Relaxed structures: amorphous Co78B11Mo11

A learned potential made each cell by melting and quenching, and DFT then relaxed it at 0 K.

A cell of the glass, with its volume free (B11Co77Mo11), relaxed in r2SCAN:
99
Lattice="10.2298 0 0 0 10.2298 0 0 0 10.2298" pbc="T T T"
Mo 0.667 4.552 0.161
Mo 0.265 0.863 0.262
Co 3.038 3.819 0.291
Mo 4.896 5.432 0.489
B 1.37 7.954 0.924
Co 8.523 4.872 1
Co 5.536 7.752 1.023
Co 2.279 6.07 1.143
Co 9.949 6.683 1.114
Co 8.452 10.196 1.097
B 4.183 9.288 1.162
Co 3.944 1.086 1.327
B 5.813 1.788 1.377
Co 6.678 3.61 1.408
Co 2.167 9.764 1.42
Co 1.729 2.379 1.536
Co 9.415 2.766 1.649
Co 7.805 7.942 1.609
Co 6.139 10.024 1.577
Co 10.082 8.89 2.116
Co 4.345 3.333 2.153
Co 6.75 5.772 2.308
Co 3.442 7.633 2.448
Co 7.613 1.709 2.524
Co 0.203 4.853 2.537
Co 0.181 0.872 2.854
Co 2.447 4.505 2.967
Co 4.574 5.718 3.112
Co 4.357 9.592 3.179
Co 5.308 1.364 3.317
Mo 1.101 7.113 3.276
Co 6.031 7.823 3.437
Mo 8.666 6.749 3.63
Mo 7.795 9.614 3.574
Mo 2.832 1.878 3.657
Co 6.173 3.591 3.676
Co 8.49 4.108 3.665
Co 2.044 9.526 3.685
Co 0.504 2.94 3.831
B 6.923 1.662 4.423
Co 10.016 9.261 4.429
Co 8.907 1.485 4.78
Co 4.096 4.098 4.82
Co 2.847 6.263 4.842
B 2.076 3.87 4.872
Co 0.601 5.25 4.924
Co 6.486 5.545 4.886
Co 4.208 8.099 4.993
Co 6.097 9.984 5.2
Co 3.681 0.235 5.324
Co 0.97 0.729 5.371
Co 5.244 2.128 5.572
Co 1.758 8.349 5.621
Co 9.541 7.53 5.736
Co 7.504 3.386 5.765
Mo 6.937 7.765 5.906
Co 9.989 3.176 6.027
B 7.125 1.264 6.102
Co 2.582 2.339 6.107
Co 8.794 5.41 6.136
B 5.627 4.222 6.255
Co 8.577 9.845 6.291
Co 4.723 6.242 6.416
Co 2.659 4.866 6.688
B 4.228 3.275 6.864
Co 0.768 6.347 7.062
Co 4.765 9.036 7.066
Co 2.402 10.09 7.183
Co 8.461 1.85 7.416
Co 0.294 8.841 7.401
Co 6.906 5.467 7.467
B 8.485 3.875 7.645
Co 2.816 7.58 7.589
Co 6.659 0.064 7.734
Co 4.366 1.199 7.716
Co 6.262 2.689 7.708
Mo 0.649 1.413 7.834
Co 0.73 4.108 7.841
Co 8.347 7.673 7.94
Co 4.835 4.565 8.301
Co 2.849 3.097 8.354
Co 9.189 5.536 8.731
Mo 5.273 7.211 8.689
B 3.464 9.273 8.668
Co 8.945 10.185 8.702
Co 2.893 5.652 8.931
Co 1.008 6.932 9.276
Co 1.466 9.268 9.34
Co 9.315 3.03 9.351
Co 7.066 4.178 9.413
Co 2.784 1.055 9.547
B 1.297 2.634 9.581
Co 5.014 10.027 9.63
Co 7.112 8.945 9.709
Co 4.98 2.59 9.847
Mo 7.317 1.572 9.912
Co 7.35 6.524 9.947
Co 9.493 8.366 9.951
Co 3.295 7.906 10.19

A cell of the glass, with its volume free (B11Co79Mo11), relaxed in r2SCAN:
101
Lattice="10.3044 0 0 0 10.3044 0 0 0 10.3044" pbc="T T T"
Co 9.589 6.601 0.089
Co 8.084 0.352 0.18
Co 5.404 6.066 0.327
Co 1.631 9.626 0.27
Co 7.443 7.637 0.431
Co 0.011 0.946 0.747
Co 5.03 2.815 0.74
Co 8.796 2.703 0.855
Co 1.248 7.488 0.868
Co 3.751 9.351 1.015
Co 9.812 4.686 1.247
Co 6.83 4.154 1.326
Co 9.801 9.036 1.622
Co 6.261 9.488 1.641
Co 6.787 1.782 1.807
Co 2.061 0.839 1.925
Mo 1.86 5.297 1.892
Co 3.082 3.023 2.04
Co 3.567 7.241 2.015
Co 8.169 6.021 2.056
Co 4.461 4.996 2.228
Co 5.959 7.103 2.387
Co 8.503 0.471 2.526
Co 0.648 2.967 2.464
Mo 4.516 0.936 2.551
Co 7.915 8.316 2.828
Co 1.916 8.856 2.751
B 5.053 3.15 2.878
Co 10.24 7.211 3.02
Mo 8.641 3.27 3.375
Co 6.478 4.778 3.439
Co 4.472 8.913 3.502
Mo 0.288 0.682 3.552
B 2.142 2.067 3.553
Co 6.757 0.058 3.885
Co 10.238 5.038 3.914
Mo 2.504 4.363 4.141
Co 6.304 2.308 4.224
Co 4.521 6.579 4.185
Co 2.016 6.818 4.188
Co 2.742 0.228 4.41
Mo 7.884 6.412 4.532
Co 3.852 2.294 4.555
Mo 8.986 9.211 4.748
Co 6.28 8.314 4.889
Co 0.768 2.801 5.008
Co 1.127 8.841 4.971
Co 8.709 1.483 5.06
Co 4.946 4.382 5.09
Co 5.059 0.268 5.417
Co 7.305 3.984 5.539
Co 9.979 6.95 5.578
Co 3.575 8.619 5.759
Co 0.743 0.65 5.98
Co 3.387 5.936 6.114
Co 0.894 5.022 6.187
Co 5.882 6.269 6.251
Co 5.325 2.496 6.397
Co 9.378 3.447 6.488
Co 3.104 3.642 6.576
Co 7.551 10.111 6.582
Co 1.723 7.335 6.654
Co 7.911 7.766 6.818
Mo 3.065 1.122 6.942
B 1.882 9.426 6.94
B 9.415 1.025 6.985
Co 7.477 2.112 7.094
Co 5.584 8.682 7.104
Co 10.001 9.022 7.124
Co 8.323 5.536 7.165
Co 1.039 2.815 7.54
Co 6.389 4.271 7.715
Co 5.468 0.593 7.838
Co 3.868 7.36 7.924
Co 10.167 6.713 7.998
Co 4.366 5.143 8.176
B 8.237 3.692 8.256
Co 1.981 5.231 8.282
B 8.917 0.004 8.413
Co 6.353 6.699 8.497
Mo 0.918 0.469 8.557
B 7.33 0.799 8.648
Co 4.671 2.749 8.608
B 2.75 3.22 8.551
Co 3.451 9.587 8.664
Co 9.266 2.048 8.848
B 8.331 7.188 8.849
Co 1.601 8.07 8.829
Co 7.229 9.075 8.831
Co 9.948 4.519 8.902
Co 6.976 2.597 9.533
Co 9.652 8.798 9.602
B 5.66 4.246 9.7
Co 7.73 5.142 9.746
Co 5.19 8.327 9.847
Mo 3.133 1.437 10.044
B 1.104 5.588 10.051
Co 3.146 6.671 10.058
Co 5.589 0.535 10.159
Co 3.454 4.327 10.237
Mo 1.2 3.121 10.282

A cell of the glass, with its volume free (B11Co77Mo11), relaxed in r2SCAN:
99
Lattice="10.2276 0 0 0 10.2276 0 0 0 10.2276" pbc="T T T"
Co 2.781 5.308 0.243
Co 0.139 9.862 0.212
Co 0.428 4.81 0.265
B 3.043 8.788 0.269
Co 6.771 3.2 0.395
B 7.945 7.073 0.383
B 8.822 3.609 0.525
Co 8.424 1.402 0.579
Co 1.519 7.466 0.828
Co 4.204 7.195 1.023
Co 5.977 0.735 1.273
B 1.387 1.286 1.377
Mo 6.422 5.663 1.479
Co 9.057 5.769 1.526
Co 3.5 1.374 1.595
Co 2.107 3.386 1.586
Co 9.115 8.223 1.676
B 7.812 9.956 1.836
Co 6.569 8.268 1.872
Co 2.034 9.618 1.857
Co 10.046 2.961 2.094
Co 3.948 4.929 2.114
Co 5.376 2.977 2.15
Co 4.369 9.269 2.211
Co 1.284 5.714 2.358
Mo 9.825 0.406 2.555
Co 7.742 3.971 2.609
Co 7.664 1.764 2.749
Co 2.805 7.491 2.993
B 9.6 6.839 3.23
Co 5.092 6.775 3.271
Co 0.623 8.365 3.312
Co 1.753 1.53 3.426
Co 7.54 6.439 3.432
Co 6.531 10.131 3.537
Co 3.572 3.044 3.551
Co 9.6 4.853 3.636
Co 4.469 0.9 3.656
Co 8.352 8.626 3.926
Co 1.418 3.895 3.999
Co 5.505 4.677 3.973
Co 3.181 5.503 4.265
Co 2.478 9.596 4.309
Co 9.432 2.484 4.384
Co 6.123 2.437 4.482
Mo 4.898 8.643 4.646
Co 1.022 6.301 4.714
Co 0.091 0.267 4.914
Co 7.627 4.431 4.925
B 2.7 7.639 5.043
Co 8.064 0.745 5.096
Co 8.923 6.452 5.322
B 6.851 9.241 5.452
Co 6.582 6.842 5.65
Co 0.383 8.363 5.638
Co 3.431 1.243 5.666
Co 1.317 2.327 5.653
Co 3.601 3.623 5.723
Co 9.811 4.177 5.902
Co 5.71 0.605 6.086
Co 4.219 6.427 6.143
Co 5.723 4.406 6.262
Co 8.434 8.512 6.317
Co 7.454 2.582 6.52
Co 3.662 8.907 6.544
Mo 1.78 4.827 6.671
Mo 1.671 10.156 6.766
Co 2.012 7.29 6.872
Co 9.882 1.731 7.174
Co 8.026 4.975 7.214
Co 4.794 2.417 7.267
Co 9.998 6.556 7.324
Co 7.893 0.339 7.405
Mo 5.937 8.729 7.572
Co 2.212 2.309 7.883
Co 5.9 6.037 7.884
Co 9.762 9.162 8.04
Co 3.993 0.362 8.11
Co 3.741 4.606 8.076
Co 7.924 7.23 8.175
Co 10.166 4.235 8.252
Co 6.227 3.775 8.447
B 0.778 0.536 8.63
Co 8.338 2.805 8.745
Mo 3.829 7.352 8.726
Co 1.518 6.159 8.837
Mo 6.27 1.153 8.934
Co 1.659 8.632 8.894
B 9.171 0.754 9.004
B 1.943 3.986 9.065
Co 8.01 5.185 9.609
Co 9.803 7.34 9.699
Mo 4.067 2.668 9.831
Co 6.116 7.319 9.816
Co 2.459 0.494 9.865
Mo 0.463 2.323 9.883
Mo 7.719 9.289 9.874
Co 5.038 5.083 9.969
Co 4.917 9.425 10.057

A cell of the glass, with its volume free (B11Co79Mo11), relaxed in r2SCAN:
101
Lattice="10.298 0 0 0 10.298 0 0 0 10.298" pbc="T T T"
Co 0.922 4.941 0.192
Co 1.688 0.584 0.343
Co 0.12 2.526 0.327
B 9.397 6.244 0.275
Co 4.84 9.615 0.287
B 4.864 5.288 0.447
Co 5.807 7.386 0.424
B 0.459 9.18 0.375
Co 3.929 1.624 0.627
Co 7.433 5.617 0.634
B 9.065 4.295 0.683
Co 9.524 0.414 0.825
Co 2.706 8.761 0.785
Co 8.918 8.192 1.096
Co 8.096 2.327 1.158
Co 3.316 6.487 1.223
Co 0.852 7.31 1.159
Co 5.832 3.329 1.356
Mo 3.311 3.972 1.562
Co 5.992 0.842 1.698
Co 6.77 8.96 1.917
Co 1.84 2.05 2.103
Co 9.425 5.931 2.199
Co 0.008 3.763 2.267
Co 5.478 5.67 2.279
Co 3.38 10.282 2.322
Co 1.444 5.527 2.585
Mo 0.828 9.778 2.598
Co 8.295 0.167 2.788
Mo 7.798 4.26 2.816
Co 7.32 6.963 2.797
Mo 4.675 8.021 2.775
Co 2.264 7.706 3.1
Co 4.233 1.883 3.294
Co 6.894 2.063 3.376
Co 10.093 7.734 3.414
Mo 9.913 1.819 3.498
Co 5.261 3.837 3.641
Co 3.486 5.526 3.65
Co 1.731 3.658 4.048
Mo 5.766 10.095 4.03
B 6.516 5.602 4.236
Co 7.971 8.708 4.274
Mo 1.989 1.094 4.486
Co 3.384 9.435 4.516
Co 8.535 6.205 4.718
Co 9.722 4.13 4.781
Co 1.113 6.086 4.857
Co 9.896 9.885 4.991
Co 7.238 3.873 5.134
Co 8.075 1.353 5.218
Co 3.581 7.186 5.211
Co 6.162 7.42 5.166
Co 1.453 8.431 5.192
Co 3.578 3.083 5.39
B 9.853 7.575 5.389
Co 5.755 2.056 5.508
Co 5.03 5.084 5.528
B 2.9 5.251 5.708
B 4.895 8.862 5.872
Co 0.16 1.969 6.031
Co 4.049 0.573 6.216
Co 6.692 9.82 6.201
Co 1.228 4.205 6.446
Co 8.289 8.14 6.609
Co 1.538 10.255 6.722
Co 9.854 6.014 6.84
Mo 7.285 5.75 6.934
Mo 8.583 3.328 7.049
Co 9.072 0.302 7.103
Co 3.291 8.722 7.101
Co 2.266 2.133 7.219
Co 4.407 6.411 7.246
Co 0.237 8.361 7.167
Co 5.838 3.755 7.294
Co 2.036 6.55 7.276
Co 6.866 1.46 7.535
Co 3.488 4.236 7.47
Co 6 7.971 7.69
Co 4.523 2.013 7.974
B 7.529 9.484 8.075
B 0.909 5.179 8.323
Co 5.342 10.042 8.291
Co 0.361 3.23 8.395
Co 0.568 0.931 8.626
Co 3.149 0.31 8.794
Co 9.176 5.004 8.992
Co 5.702 5.705 8.996
Mo 7.944 7.229 9.025
Co 1.6 8.907 8.97
Co 0.273 6.964 9.094
Co 9.408 9.265 9.082
Co 8.488 1.303 9.222
Co 3.943 7.796 9.191
Mo 7.295 3.614 9.368
Co 3.045 5.361 9.396
Co 2.374 2.82 9.6
Co 4.691 3.621 9.566
Co 6.029 1.517 9.81
B 2.154 7.089 9.872
Co 7.194 9.682 10.067
